Relaxed structures: P42/nmc Nb4O5(100) on I-42d CuInSe2(110)

3 cells of Nb4O5(100) on 2 of CuInSe2(110), with [01-1] along [1-10]; the film is strained by +0.7% and −1.4% in the plane and +0.5% along its normal. The learned potential PET-MAD placed the film on the substrate, for up to three pairs of terminations. DFT then relaxed up to 6 Å on each side of the interface, with the rest of the substrate held and the rest of the film rigid, and the same atoms of each slab alone.

The interface (22 Cu, 22 In, 48 Nb, 60 O and 44 Se atoms), relaxed in r2SCAN+rVV10:
196
Lattice="4.7131 6.689 0 -9.4933 6.689 0 0 0 48" pbc="T T F"
Se -6.941 7.616 6.832
Se 0.162 7.616 6.832
Se -2.388 4.078 6.998
Se -4.778 10.767 6.998
In -9.012 6.515 7.703
In -1.908 6.515 7.703
Cu -6.826 9.763 7.72
Cu 0.277 9.763 7.72
Cu -6.184 6.815 8.941
Cu 0.919 6.815 8.941
Se -5.91 4.343 9.044
Se 1.193 4.343 9.044
In -1.187 3.265 9.145
In -3.577 9.954 9.145
Se -3.761 7.378 9.276
Se 3.342 7.378 9.276
Se -7.209 7.451 11.044
Se -0.106 7.451 11.044
In -4.744 3.377 11.168
In 2.359 3.377 11.168
Cu -2.399 6.683 11.151
Cu 4.705 6.683 11.151
Se -2.302 4.273 11.302
Se -4.692 10.962 11.302
Se -1.115 0.937 13.092
Se -3.506 7.626 13.092
Cu -1.195 3.345 13.216
In -5.942 6.689 13.216
In 1.161 6.689 13.216
Cu -3.585 10.034 13.216
Se 1.099 4.08 13.339
Se -1.291 10.769 13.339
Se -2.453 4.08 15.138
Se -4.843 10.769 15.138
In 0 0 15.261
Cu -4.747 3.344 15.261
Cu 2.357 3.344 15.261
In -2.39 6.689 15.261
Se -7.057 7.626 15.385
Se 0.046 7.626 15.385
Se -5.862 4.282 17.184
Se 1.241 4.282 17.184
In -1.195 3.345 17.307
Cu -5.942 6.689 17.307
Cu 1.161 6.689 17.307
In -3.585 10.034 17.307
Se -3.648 7.424 17.431
Se 3.455 7.424 17.431
Se -7.199 7.424 19.229
Se -0.096 7.424 19.229
Cu 0 0 19.353
In -4.747 3.344 19.353
In 2.357 3.344 19.353
Cu -2.39 6.689 19.353
Se -2.31 4.282 19.476
Se -4.701 10.971 19.476
Se -1.115 0.937 21.275
Se -3.506 7.626 21.275
Cu -1.195 3.345 21.399
In -5.942 6.689 21.399
In 1.161 6.689 21.399
Cu -3.585 10.034 21.399
Se 1.099 4.08 21.522
Se -1.291 10.769 21.522
Se -4.961 10.813 23.149
Se -2.44 4.122 23.3
Cu -4.704 3.384 23.428
Cu -7.149 9.837 23.36
In -0.007 0.052 23.527
In -2.401 6.702 23.467
Se 0.037 7.682 23.521
Se -6.978 7.497 23.688
In -3.404 10.014 25.023
Se 1.299 4.312 25.15
Cu 1.414 6.695 25.2
In -1.167 3.609 25.532
Se -5.711 4.163 25.476
Cu -5.763 6.544 25.619
Se -1.186 1.015 25.668
Se -3.516 7.465 25.761
Se -4.619 11.608 26.753
Se 0.314 7.079 27.314
In 2.573 3.888 27.502
Se -2.738 3.879 27.59
In -1.815 9.886 27.907
Se -6.764 7.063 28.014
Cu -1.975 7.126 27.984
Cu 3.389 6.862 28.093
Nb -3.866 12.114 29.219
Nb 0.931 1.916 29.284
O -4.932 3.759 29.324
Nb 0.978 8.58 29.338
O 0.092 3.747 29.444
Nb -3.653 5.491 29.415
Nb 0.903 5.669 29.367
Nb -3.926 8.296 29.438
O -4.696 10.299 29.488
O -7.095 5.134 30.641
Nb -6.154 7.057 30.607
Nb -1.371 7.109 30.617
Nb 3.368 7.056 30.612
O -2.307 2.31 30.736
O 2.384 5.144 30.738
O -2.277 5.173 30.749
O -7.105 8.943 30.685
O -2.397 8.953 30.725
O 0.044 1.789 31.229
O -4.753 5.606 31.226
O 0.021 8.546 31.221
O -4.741 12.291 31.187
Nb -0.908 3.72 31.316
O 0.026 5.683 31.28
Nb -5.726 10.383 31.305
Nb -1.017 10.408 31.326
O -4.747 8.397 31.352
O -7.027 7.058 32.586
O -2.247 7.071 32.585
O 2.457 7.077 32.578
Nb -3.319 11.779 32.628
Nb 1.458 2.342 32.656
Nb -3.277 2.377 32.655
Nb -3.305 5.087 32.657
Nb 1.461 5.093 32.659
Nb -3.292 9.033 32.667
Nb -0.9 3.728 34.036
Nb -5.665 10.415 34.03
Nb -0.934 10.422 34.044
O 0.067 1.818 34.079
O -4.68 5.642 34.081
O 0.058 5.64 34.084
O -4.691 8.509 34.091
O 0.044 8.509 34.077
O -4.698 12.329 34.068
O -2.297 2.297 34.567
O -7.043 5.149 34.565
O -2.308 5.149 34.565
O 2.428 5.149 34.565
Nb -6.085 7.068 34.624
Nb -1.35 7.068 34.624
Nb 3.386 7.068 34.624
O -7.055 8.986 34.567
O -2.32 8.986 34.567
Nb 1.024 1.757 35.988
O -4.67 3.728 35.989
O 0.066 3.728 35.989
Nb -3.713 5.707 35.989
Nb 1.023 5.706 35.989
Nb -3.733 8.446 35.988
Nb 1.002 8.446 35.988
O -4.692 10.417 35.989
Nb -3.735 12.396 35.989
Nb -6.066 7.072 37.292
Nb -1.33 7.072 37.292
Nb 3.405 7.072 37.292
O -2.314 2.281 37.426
O -7.057 5.168 37.426
O -2.322 5.168 37.426
O 2.413 5.168 37.426
O -7.072 8.97 37.426
O -2.336 8.97 37.426
O 0.056 1.836 37.889
O -4.687 5.63 37.889
O 0.048 5.63 37.889
O -4.702 8.525 37.889
O 0.033 8.525 37.889
O -4.71 12.319 37.889
Nb -0.934 3.729 37.975
Nb -5.691 10.418 37.975
Nb -0.956 10.418 37.975
O -7.1 7.072 39.252
O -2.364 7.072 39.252
O 2.371 7.072 39.252
Nb -3.309 2.374 39.365
Nb 1.426 2.374 39.365
Nb -3.316 5.077 39.365
Nb 1.419 5.076 39.365
Nb -3.332 9.063 39.365
Nb -3.339 11.765 39.365
Nb -0.949 3.728 40.597
Nb -5.706 10.417 40.597
Nb -0.971 10.417 40.597
O 0.065 1.773 40.706
O -4.682 5.693 40.701
O 0.054 5.693 40.701
O -4.693 8.462 40.706
O 0.043 8.462 40.706
O -4.704 12.382 40.701
Nb -6.111 7.073 40.88
Nb -1.375 7.073 40.88
Nb 3.36 7.073 40.88
O -2.231 2.166 41.201
O -6.978 5.284 41.202
O -2.243 5.284 41.202
O 2.493 5.284 41.202
O -6.989 8.855 41.201
O -2.253 8.855 41.201

The strained slab of P42/nmc Nb4O5(100) alone (48 Nb and 60 O atoms), relaxed in r2SCAN+rVV10:
108
Lattice="4.7131 6.689 0 -9.4933 6.689 0 0 0 25.92" pbc="T T F"
O -3.765 3.711 6.518
O 0.958 3.662 6.522
O -3.793 10.378 6.519
Nb 0.895 2.073 7.65
Nb 0.874 5.223 7.666
Nb -3.836 5.292 7.658
Nb -3.864 8.802 7.663
Nb 0.88 8.839 7.663
Nb -3.861 11.929 7.677
Nb -6.042 7.042 8.758
Nb -1.325 7.03 8.767
Nb 3.419 7.055 8.759
O -2.294 2.249 8.93
O -7.023 5.144 8.909
O -2.307 5.137 8.94
O 2.44 5.152 8.895
O -7.06 8.925 8.931
O -2.311 8.929 8.91
O 0.062 1.752 9.502
Nb -0.858 3.696 9.503
O -4.686 5.633 9.496
O 0.045 5.642 9.5
O -4.7 8.444 9.504
O 0.034 8.445 9.491
Nb -5.624 10.376 9.502
Nb -0.878 10.382 9.506
O -4.721 12.32 9.491
O -2.23 7.043 10.748
O 2.505 7.038 10.745
O -6.974 7.032 10.757
Nb -3.221 2.321 10.86
Nb 1.525 2.319 10.861
Nb -3.223 5.056 10.865
Nb 1.509 5.067 10.852
Nb -3.236 9.009 10.857
Nb -3.251 11.754 10.854
Nb -0.828 3.693 12.212
Nb -5.589 10.384 12.212
Nb -0.855 10.384 12.214
O 0.118 1.789 12.257
O -4.627 5.602 12.26
O 0.112 5.6 12.259
O -4.639 8.48 12.257
O 0.095 8.478 12.26
O -4.647 12.29 12.258
O -2.236 2.263 12.747
O -6.982 5.115 12.745
O -2.246 5.115 12.745
O 2.489 5.115 12.745
O -6.994 8.952 12.747
O -2.259 8.952 12.747
Nb -6.024 7.033 12.804
Nb -1.288 7.034 12.804
Nb 3.447 7.034 12.804
Nb 1.085 1.722 14.168
O -4.608 3.694 14.169
O 0.127 3.694 14.169
Nb -3.652 5.672 14.169
Nb 1.084 5.672 14.169
Nb -3.672 8.412 14.168
Nb 1.063 8.412 14.168
O -4.631 10.383 14.169
Nb -3.674 12.361 14.169
Nb -6.005 7.037 15.472
Nb -1.269 7.037 15.472
Nb 3.466 7.037 15.472
O -2.253 2.247 15.606
O -6.996 5.134 15.607
O -2.261 5.134 15.607
O 2.475 5.134 15.607
O -7.011 8.936 15.606
O -2.275 8.936 15.606
O 0.117 1.802 16.069
O -4.626 5.595 16.07
O 0.109 5.596 16.07
O -4.641 8.491 16.069
O 0.095 8.491 16.069
O -4.649 12.284 16.07
Nb -0.872 3.694 16.155
Nb -5.63 10.383 16.155
Nb -0.895 10.383 16.155
O -7.039 7.038 17.432
O -2.303 7.038 17.432
O 2.432 7.038 17.432
Nb -3.248 2.34 17.545
Nb 1.487 2.34 17.545
Nb -3.255 5.042 17.545
Nb 1.48 5.042 17.545
Nb -3.271 9.029 17.545
Nb -3.278 11.731 17.545
Nb -0.887 3.694 18.777
Nb -5.645 10.383 18.777
Nb -0.91 10.383 18.777
O 0.126 1.738 18.886
O -4.62 5.659 18.881
O 0.115 5.659 18.881
O -4.631 8.427 18.886
O 0.104 8.427 18.886
O -4.643 12.348 18.881
Nb -6.05 7.039 19.06
Nb -1.314 7.039 19.06
Nb 3.421 7.039 19.06
O -2.17 2.132 19.381
O -6.917 5.25 19.382
O -2.182 5.25 19.382
O 2.554 5.25 19.382
O -6.928 8.821 19.381
O -2.192 8.821 19.381

The interface (22 Cu, 22 In, 48 Nb, 60 O and 44 Se atoms), relaxed in r2SCAN+rVV10:
196
Lattice="4.7131 6.689 0 -9.4933 6.689 0 0 0 50.4" pbc="T T F"
Se -6.941 7.616 7.563
Se 0.162 7.616 7.563
Se -2.388 4.078 7.73
Se -4.778 10.767 7.73
In -9.012 6.515 8.434
In -1.908 6.515 8.434
Cu -6.826 9.763 8.451
Cu 0.277 9.763 8.451
Cu -6.184 6.815 9.672
Cu 0.919 6.815 9.672
Se -5.91 4.343 9.775
Se 1.193 4.343 9.775
In -1.187 3.265 9.876
In -3.577 9.954 9.876
Se -3.761 7.378 10.007
Se 3.342 7.378 10.007
Se -7.209 7.451 11.775
Se -0.106 7.451 11.775
In -4.744 3.377 11.899
In 2.359 3.377 11.899
Cu -2.399 6.683 11.882
Cu 4.705 6.683 11.882
Se -2.302 4.273 12.033
Se -4.692 10.962 12.033
Se -1.115 0.937 13.823
Se -3.506 7.626 13.823
Cu -1.195 3.345 13.947
In -5.942 6.689 13.947
In 1.161 6.689 13.947
Cu -3.585 10.034 13.947
Se 1.099 4.08 14.071
Se -1.291 10.769 14.071
Se -2.453 4.08 15.869
Se -4.843 10.769 15.869
In 0 0 15.993
Cu -4.747 3.344 15.993
Cu 2.357 3.344 15.993
In -2.39 6.689 15.993
Se -7.057 7.626 16.116
Se 0.046 7.626 16.116
Se -5.862 4.282 17.915
Se 1.241 4.282 17.915
In -1.195 3.345 18.038
Cu -5.942 6.689 18.038
Cu 1.161 6.689 18.038
In -3.585 10.034 18.038
Se -3.648 7.424 18.162
Se 3.455 7.424 18.162
Se -7.199 7.424 19.96
Se -0.096 7.424 19.96
Cu 0 0 20.084
In -4.747 3.344 20.084
In 2.357 3.344 20.084
Cu -2.39 6.689 20.084
Se -2.31 4.282 20.208
Se -4.701 10.971 20.208
Se -1.115 0.937 22.006
Se -3.506 7.626 22.006
Cu -1.195 3.345 22.13
In -5.942 6.689 22.13
In 1.161 6.689 22.13
Cu -3.585 10.034 22.13
Se 1.099 4.08 22.253
Se -1.291 10.769 22.253
Se -2.55 4.157 24.001
Cu -6.969 9.921 23.982
Se -0.03 7.744 24.146
Se -4.718 10.684 24.145
In -4.717 13.267 24.088
Cu -4.862 3.488 24.311
In -2.488 6.781 24.284
Se -7.043 7.562 24.356
Cu 1.257 6.536 25.781
In -0.985 3.276 25.853
Se 1.418 4.139 25.931
Se 3.492 7.379 26.223
Se -5.893 4.373 26.314
Se -3.926 7.49 26.409
In -3.639 10.125 26.535
Cu -6.224 6.748 26.583
Se -0.418 7.495 27.354
Cu -2.501 6.399 27.913
Se -1.973 4.051 28.17
Cu -0.035 0.091 28.283
In 1.343 5.507 28.318
In -4.477 3.295 28.358
Se -7.296 7.732 28.591
Se -4.895 11.108 28.666
O -1.021 1.346 29.642
O -5.473 5.156 29.748
Nb -7.377 5.379 29.738
Nb -0.015 3.01 29.763
O -2.296 9.773 29.795
O -2.597 6.524 29.938
Nb -1.048 7.871 29.95
O 0.871 7.51 30.138
O 1.483 3.663 30.856
Nb -5.339 3.77 31.146
Nb -1.859 5.178 31.128
Nb 0.959 5.955 31.203
Nb -7.142 8.43 31.235
Nb -0.214 0.663 31.302
O -4.975 8.218 31.277
Nb -3.47 9.43 31.327
O -3.338 3.778 31.392
O 3.016 5.885 31.393
Nb -7.541 5.547 32.477
Nb 0.325 3.316 32.599
O -1.158 1.746 32.713
O -5.425 5.285 32.66
O -2.683 6.26 32.668
O 0.877 7.467 32.705
Nb -1.208 7.788 32.684
O -4.304 10.681 32.693
O -6.972 9.73 32.816
O -6.698 7.355 33.058
Nb -2.975 2.625 33.205
O -1.488 4.142 33.159
Nb 3.36 4.869 33.214
O 1.246 5.099 33.184
Nb -4.569 7.08 33.187
O -3.042 8.64 33.216
O -0.392 9.582 33.171
O -4.614 13.069 33.195
O 0.614 2.465 34.529
O -2.514 11.335 34.547
Nb -0.863 0.82 34.601
Nb -5.066 4.397 34.578
Nb -2.461 5.284 34.578
Nb 1.281 6.601 34.597
O -0.926 6.861 34.582
Nb -6.617 8.826 34.606
Nb -4.052 9.77 34.614
Nb -2.962 2.605 35.95
Nb 3.344 4.835 35.95
Nb -4.555 7.065 35.95
O -1.474 4.153 36.009
O 1.219 5.099 36.007
O -6.681 7.329 36.007
O -3.067 8.612 36.009
O -0.374 9.559 36.007
O -4.661 13.072 36.009
O -1.144 1.755 36.501
O -5.427 5.265 36.503
O -2.738 6.215 36.501
O 0.879 7.494 36.503
O -7.02 9.724 36.503
O -4.331 10.674 36.501
Nb 0.34 3.303 36.559
Nb -7.56 5.533 36.559
Nb -1.253 7.763 36.559
Nb -0.157 0.614 37.915
O -3.291 3.525 37.916
Nb -1.75 5.074 37.915
O 3.015 5.755 37.916
Nb 0.84 5.987 37.914
O -4.884 7.984 37.916
Nb -7.06 8.216 37.914
Nb -3.343 9.533 37.915
Nb -0.753 10.446 37.914
O -1.149 1.766 39.306
Nb 0.353 3.265 39.292
O -5.439 5.276 39.306
Nb -7.547 5.495 39.292
O -2.742 6.226 39.306
O 0.868 7.506 39.306
Nb -1.24 7.724 39.292
O -7.032 9.736 39.306
O -4.336 10.685 39.306
O -1.485 4.154 39.836
O 1.219 5.11 39.834
O -6.681 7.34 39.834
O -3.078 8.613 39.836
O -0.374 9.57 39.834
O -4.672 13.073 39.836
Nb -2.958 2.585 39.887
Nb 3.349 4.814 39.887
Nb -4.551 7.044 39.887
O 0.743 2.198 41.249
O -0.851 6.657 41.249
O -2.444 11.117 41.249
Nb -0.761 0.815 41.261
Nb -5.106 4.296 41.264
Nb -2.355 5.275 41.261
Nb 1.2 6.526 41.264
Nb -6.7 8.755 41.264
Nb -3.948 9.734 41.261
Nb -3.041 2.815 42.551
Nb 3.265 5.045 42.551
Nb -4.635 7.275 42.551
O -1.819 4.235 42.842
O 4.487 6.465 42.842
O -3.413 8.694 42.842
O 1.432 5.415 42.87
O -6.468 7.645 42.87
O -0.161 9.874 42.87

The strained slab of P42/nmc Nb4O5(100) alone (48 Nb and 60 O atoms), relaxed in r2SCAN+rVV10:
108
Lattice="4.7131 6.689 0 -9.4933 6.689 0 0 0 26.88" pbc="T T F"
O -0.876 1.655 6.906
O -5.567 5.026 6.914
O -2.469 6.115 6.906
O 0.739 7.255 6.914
O -7.16 9.485 6.914
O -4.063 10.574 6.906
Nb 0.439 3.041 7.107
Nb -7.46 5.27 7.107
Nb -1.154 7.5 7.107
Nb -0.268 0.635 8.434
Nb -5.393 3.84 8.434
Nb -1.861 5.095 8.434
Nb 0.913 6.07 8.435
Nb -6.987 8.3 8.434
Nb -3.454 9.554 8.434
O -3.35 3.685 8.479
O 2.956 5.915 8.479
O -4.944 8.145 8.479
Nb 0.332 3.321 9.749
Nb -7.568 5.55 9.749
Nb -1.261 7.78 9.749
O -1.136 1.746 9.87
O -5.434 5.25 9.871
O -2.729 6.206 9.87
O 0.873 7.48 9.87
O -7.027 9.71 9.87
O -4.323 10.665 9.871
Nb -2.966 2.614 10.405
O -1.484 4.123 10.383
Nb 3.341 4.844 10.405
O 1.238 5.084 10.383
Nb -4.559 7.074 10.405
O -6.662 7.313 10.383
O -3.078 8.583 10.382
O -0.355 9.543 10.383
O -4.671 13.042 10.382
Nb -0.863 0.817 11.778
O 0.676 2.368 11.761
Nb -5.053 4.358 11.779
Nb -2.456 5.276 11.778
Nb 1.253 6.588 11.779
O -0.917 6.827 11.761
Nb -6.646 8.818 11.779
Nb -4.05 9.735 11.778
O -2.511 11.287 11.761
Nb -2.957 2.584 13.137
Nb 3.35 4.814 13.137
Nb -4.55 7.044 13.137
O -1.468 4.132 13.196
O 1.224 5.079 13.194
O -6.675 7.308 13.194
O -3.062 8.591 13.196
O -0.369 9.538 13.194
O -4.655 13.05 13.196
O -1.139 1.734 13.688
Nb 0.345 3.282 13.747
O -5.421 5.244 13.69
Nb -7.554 5.512 13.747
O -2.732 6.194 13.688
O 0.885 7.473 13.69
Nb -1.248 7.742 13.747
O -7.015 9.703 13.69
O -4.326 10.653 13.688
Nb -0.151 0.593 15.103
O -3.285 3.504 15.103
Nb -1.744 5.053 15.103
O 3.021 5.734 15.103
Nb 0.846 5.966 15.102
O -4.879 7.963 15.103
Nb -7.054 8.195 15.102
Nb -3.338 9.512 15.103
Nb -0.747 10.425 15.102
O -1.143 1.745 16.493
Nb 0.359 3.244 16.48
O -5.433 5.255 16.493
Nb -7.541 5.474 16.48
O -2.737 6.205 16.493
O 0.874 7.485 16.493
Nb -1.235 7.703 16.48
O -7.026 9.714 16.493
O -4.33 10.664 16.493
O -1.479 4.133 17.023
O 1.224 5.089 17.022
O -6.676 7.319 17.022
O -3.073 8.592 17.023
O -0.369 9.549 17.022
O -4.666 13.052 17.023
Nb -2.952 2.564 17.075
Nb 3.354 4.793 17.075
Nb -4.545 7.023 17.075
Nb -0.756 0.794 18.448
O 0.748 2.177 18.436
Nb -2.349 5.254 18.448
O -0.845 6.636 18.436
Nb -3.943 9.713 18.448
O -2.438 11.096 18.436
Nb -5.101 4.275 18.452
Nb 1.206 6.505 18.452
Nb -6.694 8.734 18.452
Nb -3.036 2.794 19.739
Nb 3.271 5.024 19.739
Nb -4.629 7.254 19.739
O -1.814 4.214 20.029
O 4.493 6.444 20.029
O -3.407 8.674 20.029
O 1.438 5.394 20.058
O -6.462 7.624 20.058
O -0.155 9.854 20.058

The interface (22 Cu, 22 In, 48 Nb, 60 O and 44 Se atoms), relaxed in r2SCAN+rVV10:
196
Lattice="4.7131 6.689 0 -9.4933 6.689 0 0 0 50.4" pbc="T T F"
Se -6.941 7.616 7.335
Se 0.162 7.616 7.335
Se -2.388 4.078 7.502
Se -4.778 10.767 7.502
In -9.012 6.515 8.207
In -1.908 6.515 8.207
Cu -6.826 9.763 8.223
Cu 0.277 9.763 8.223
Cu -6.184 6.815 9.444
Cu 0.919 6.815 9.444
Se -5.91 4.343 9.547
Se 1.193 4.343 9.547
In -1.187 3.265 9.649
In -3.577 9.954 9.649
Se -3.761 7.378 9.78
Se 3.342 7.378 9.78
Se -7.209 7.451 11.548
Se -0.106 7.451 11.548
In -4.744 3.377 11.671
In 2.359 3.377 11.671
Cu -2.399 6.683 11.655
Cu 4.705 6.683 11.655
Se -2.302 4.273 11.806
Se -4.692 10.962 11.806
Se -1.115 0.937 13.596
Se -3.506 7.626 13.596
Cu -1.195 3.345 13.72
In -5.942 6.689 13.72
In 1.161 6.689 13.72
Cu -3.585 10.034 13.72
Se 1.099 4.08 13.843
Se -1.291 10.769 13.843
Se -2.453 4.08 15.642
Se -4.843 10.769 15.642
In 0 0 15.765
Cu -4.747 3.344 15.765
Cu 2.357 3.344 15.765
In -2.39 6.689 15.765
Se -7.057 7.626 15.889
Se 0.046 7.626 15.889
Se -5.862 4.282 17.687
Se 1.241 4.282 17.687
In -1.195 3.345 17.811
Cu -5.942 6.689 17.811
Cu 1.161 6.689 17.811
In -3.585 10.034 17.811
Se -3.648 7.424 17.934
Se 3.455 7.424 17.934
Se -7.199 7.424 19.733
Se -0.096 7.424 19.733
Cu 0 0 19.857
In -4.747 3.344 19.857
In 2.357 3.344 19.857
Cu -2.39 6.689 19.857
Se -2.31 4.282 19.98
Se -4.701 10.971 19.98
Se -1.115 0.937 21.779
Se -3.506 7.626 21.779
Cu -1.195 3.345 21.902
In -5.942 6.689 21.902
In 1.161 6.689 21.902
Cu -3.585 10.034 21.902
Se 1.099 4.08 22.026
Se -1.291 10.769 22.026
Cu 0.054 9.948 23.84
Se -4.891 10.804 23.753
Se -2.404 4.035 23.854
In -2.363 6.64 23.925
In -0.033 0.032 23.993
Cu 2.322 3.396 23.977
Se -7.085 7.683 24.048
Se 0.078 7.578 24.101
Se -5.793 4.263 25.685
In -3.492 10.041 25.816
Se 1.173 4.312 25.867
Cu -5.928 6.632 25.859
In -1.26 3.385 26.142
Se -3.629 7.422 26.061
Cu 1.131 6.717 26.154
Se 3.454 7.438 26.221
Cu -4.354 13.035 27.469
Cu -1.998 6.597 27.604
Se -0.076 7.921 27.928
Se -4.693 10.769 27.948
Se -6.928 7.176 27.984
In -7.197 9.875 27.983
In -5.184 4.135 28.285
Se -2.389 4.367 28.272
Nb -6.375 6.053 30.344
O 1.971 8.014 30.443
Nb -0.086 8.222 30.44
O 0.078 2.34 30.457
O -4.327 5.793 30.455
O -1.53 6.766 30.49
O -3.035 11.264 30.488
Nb 1.5 3.834 30.628
O -5.941 10.227 30.56
Nb -1.783 3.09 30.877
O -0.205 4.694 30.915
O 2.372 5.572 30.905
O -8.149 6.853 30.949
Nb -4.938 11.999 30.946
O -4.009 3.289 30.953
Nb -3.374 7.558 30.968
O -5.518 7.768 30.962
O -1.821 9.078 30.956
Nb 0.332 1.275 32.217
Nb -3.898 4.822 32.21
Nb -1.289 5.739 32.231
Nb 2.444 7.086 32.216
O 0.248 7.357 32.245
Nb -5.428 9.281 32.25
Nb -2.823 10.245 32.228
O 1.855 2.833 32.311
O -6.055 5.188 32.26
Nb -1.774 3.069 33.618
Nb -3.353 7.523 33.629
Nb -4.95 11.988 33.623
O -3.905 3.345 33.704
O -0.288 4.628 33.706
O 2.404 5.58 33.696
O -8.189 6.862 33.712
O -5.49 7.806 33.72
O -1.873 9.092 33.709
O 0.052 2.24 34.164
O -4.252 5.732 34.16
O -1.535 6.689 34.161
O 2.05 7.964 34.164
O -5.845 10.197 34.171
O -3.124 11.161 34.167
Nb 1.517 3.809 34.274
Nb -6.377 6.033 34.252
Nb -0.073 8.259 34.257
O -2.103 4.007 35.6
Nb -4.282 4.246 35.6
Nb -0.562 5.574 35.601
O 4.203 6.237 35.6
Nb 2.024 6.476 35.6
Nb -8.462 7.803 35.601
O -3.697 8.466 35.6
Nb -5.876 8.705 35.6
Nb -2.156 10.033 35.601
O 0.031 2.25 37.021
Nb 1.521 3.796 36.962
O -4.251 5.76 37.023
Nb -6.379 6.026 36.962
O -1.562 6.71 37.021
O 2.055 7.989 37.023
Nb -0.072 8.256 36.962
O -5.845 10.219 37.023
O -3.155 11.169 37.021
O -3.905 3.366 37.503
O -0.294 4.646 37.503
O 2.402 5.595 37.503
O -8.194 6.876 37.503
O -5.498 7.825 37.503
O -1.887 9.105 37.503
Nb -1.782 3.105 37.56
Nb -3.375 7.564 37.56
Nb -4.968 12.023 37.56
Nb 0.31 1.323 38.909
Nb -3.871 4.866 38.909
Nb -1.283 5.782 38.909
Nb 2.436 7.096 38.909
Nb -5.464 9.326 38.909
Nb -2.877 10.241 38.909
O 1.812 2.982 39.021
O -6.088 5.211 39.021
O 0.219 7.441 39.021
Nb -1.79 3.121 40.225
Nb -3.383 7.58 40.225
Nb -4.976 12.04 40.225
O -3.92 3.281 40.272
O -0.236 4.587 40.272
O 2.387 5.511 40.272
O -8.136 6.817 40.272
O -5.513 7.741 40.272
O -1.83 9.047 40.272
O 0.037 2.228 40.861
O -4.234 5.742 40.859
O -1.557 6.688 40.861
O 2.072 7.971 40.859
O -5.827 10.201 40.859
O -3.15 11.147 40.861
Nb 1.553 3.714 41.008
Nb -6.347 5.944 41.008
Nb -0.041 8.173 41.008
Nb -4.007 4.205 42.105
Nb -0.778 5.343 42.105
Nb 2.299 6.435 42.105
Nb -8.678 7.573 42.105
Nb -5.6 8.665 42.105
Nb -2.371 9.803 42.105
O -2.414 4.841 43.081
O 3.892 7.071 43.081
O -4.008 9.301 43.081

The strained slab of P42/nmc Nb4O5(100) alone (48 Nb and 60 O atoms), relaxed in r2SCAN+rVV10:
108
Lattice="4.7131 6.689 0 -9.4933 6.689 0 0 0 25.92" pbc="T T F"
O 0.198 2.292 6.533
O -4.39 5.692 6.538
O -1.396 6.752 6.533
O 1.917 7.922 6.538
O -5.983 10.152 6.538
O -2.989 11.211 6.533
Nb 1.567 3.688 6.893
Nb -6.333 5.918 6.893
Nb -0.026 8.148 6.893
Nb -1.737 3.006 7.179
O -3.918 3.255 7.164
O -0.195 4.575 7.174
O 2.388 5.485 7.164
O -8.095 6.804 7.174
Nb -3.33 7.465 7.179
O -5.512 7.715 7.164
O -1.788 9.034 7.174
Nb -4.924 11.924 7.179
Nb 0.313 1.232 8.444
Nb -3.8 4.798 8.44
Nb -1.28 5.691 8.444
Nb 2.506 7.028 8.44
Nb -5.394 9.258 8.44
Nb -2.874 10.151 8.444
O 1.857 2.883 8.546
O -6.042 5.112 8.546
O 0.264 7.342 8.546
Nb -1.75 3.033 9.825
Nb -3.343 7.492 9.825
Nb -4.937 11.951 9.825
O -3.867 3.329 9.922
O -0.295 4.596 9.924
O 2.439 5.559 9.922
O -8.195 6.825 9.924
O -5.461 7.789 9.922
O -1.889 9.055 9.924
O 0.065 2.208 10.388
O -4.235 5.708 10.386
O -1.528 6.667 10.388
O 2.071 7.937 10.386
O -5.828 10.167 10.386
O -3.122 11.126 10.388
Nb 1.527 3.791 10.532
Nb -6.373 6.02 10.532
Nb -0.066 8.25 10.532
O -2.09 3.977 11.827
Nb -4.269 4.216 11.826
Nb -0.549 5.544 11.828
O 4.216 6.207 11.827
Nb 2.037 6.446 11.826
Nb -8.449 7.773 11.828
O -3.684 8.436 11.827
Nb -5.863 8.676 11.826
Nb -2.143 10.003 11.828
O 0.044 2.22 13.248
Nb 1.534 3.767 13.189
O -4.238 5.73 13.249
Nb -6.366 5.996 13.189
O -1.549 6.68 13.248
O 2.068 7.959 13.249
Nb -0.059 8.226 13.189
O -5.832 10.189 13.249
O -3.143 11.139 13.248
O -3.892 3.336 13.729
O -0.281 4.616 13.729
O 2.415 5.565 13.729
O -8.181 6.846 13.729
O -5.485 7.795 13.729
O -1.874 9.075 13.729
Nb -1.769 3.075 13.786
Nb -3.362 7.534 13.786
Nb -4.955 11.994 13.786
Nb 0.323 1.293 15.136
Nb -3.858 4.837 15.135
Nb -1.27 5.752 15.136
Nb 2.449 7.066 15.135
Nb -5.451 9.296 15.135
Nb -2.864 10.212 15.136
O 1.825 2.952 15.248
O -6.075 5.182 15.248
O 0.232 7.411 15.248
Nb -1.777 3.091 16.452
O -3.907 3.252 16.498
O -0.223 4.558 16.498
O 2.4 5.481 16.498
O -8.123 6.787 16.498
Nb -3.37 7.551 16.452
O -5.5 7.711 16.498
O -1.817 9.017 16.498
Nb -4.963 12.01 16.452
O 0.05 2.199 17.088
O -4.221 5.712 17.086
O -1.544 6.658 17.088
O 2.085 7.942 17.086
O -5.814 10.171 17.086
O -3.137 11.117 17.088
Nb 1.566 3.684 17.235
Nb -6.334 5.914 17.235
Nb -0.028 8.144 17.235
Nb -3.994 4.175 18.332
Nb -0.765 5.314 18.332
Nb 2.312 6.405 18.332
Nb -8.665 7.543 18.332
Nb -5.587 8.635 18.332
Nb -2.358 9.773 18.332
O -2.401 4.811 19.308
O 3.905 7.041 19.308
O -3.995 9.271 19.308
